Relaxed surfaces of Sn4WO11 (P21/c)

Miller indices refer to the conventional cell with roughly a = 5.6 Å, b = 4.8 Å, c = 28.4 Å, beta = 94.2°. A slab's termination, or an adsorbate's site, needn't be the most stable one. Unless it was free, the lattice is the bulk crystal's, which may come from another functional.

A (001) slab (44 O, 16 Sn and 4 W atoms), relaxed in r2SCAN:
64
Lattice="4.8115 0 0 0 5.6214 0 0 0 42.8759" pbc="T T F"
O 0.374 5.355 7.439
O 2.348 1.375 8.402
O 2.667 4.217 8.353
W 1.388 5.485 8.797
Sn 3.664 2.714 9.18
O 4.755 1.053 9.814
O 0.387 3.901 9.797
O 2.216 5.358 10.846
O 2.829 2.556 10.983
Sn 3.734 0.845 11.67
Sn 1.31 3.736 11.692
O 0.409 2.04 12.466
O 4.615 4.835 12.499
O 2.817 0.776 13.537
O 2.193 3.607 13.562
Sn 1.304 1.921 14.327
Sn 3.701 4.74 14.367
O 0.413 0.254 15.142
O 4.596 3.054 15.128
O 2.188 1.824 16.202
O 2.829 4.636 16.238
Sn 1.299 0.165 17.015
Sn 3.723 2.94 16.994
O 0.479 4.052 17.747
O 4.53 1.238 17.799
O 2.251 0.094 18.884
O 2.816 2.79 18.866
Sn 1.339 3.967 19.62
W 3.759 1.173 19.77
O 4.593 5.253 20.09
O 0.297 2.311 20.162
O 2.853 1.401 21.326
O 1.958 4.221 21.55
O 4.515 3.311 22.713
O 0.219 0.369 22.786
W 1.052 4.448 23.106
Sn 3.473 1.654 23.255
O 1.995 2.831 24.01
O 2.561 5.527 23.991
O 4.333 1.57 25.128
O 0.281 4.384 25.077
Sn 1.088 2.682 25.882
Sn 3.513 5.457 25.861
O 1.982 0.986 26.638
O 2.623 3.797 26.673
O 0.216 2.567 27.748
O 4.399 5.368 27.734
Sn 1.111 0.881 28.509
Sn 3.508 3.701 28.548
O 2.618 2.015 29.314
O 1.995 4.845 29.339
O 0.196 0.786 30.377
O 4.403 3.581 30.41
Sn 3.501 1.886 31.183
Sn 1.078 4.776 31.206
O 1.982 3.065 31.893
O 2.596 0.264 32.029
O 4.424 1.72 33.079
O 0.057 4.568 33.062
Sn 1.147 2.907 33.696
W 3.424 0.136 34.079
O 2.144 1.405 34.523
O 2.464 4.246 34.474
O 4.437 0.267 35.437
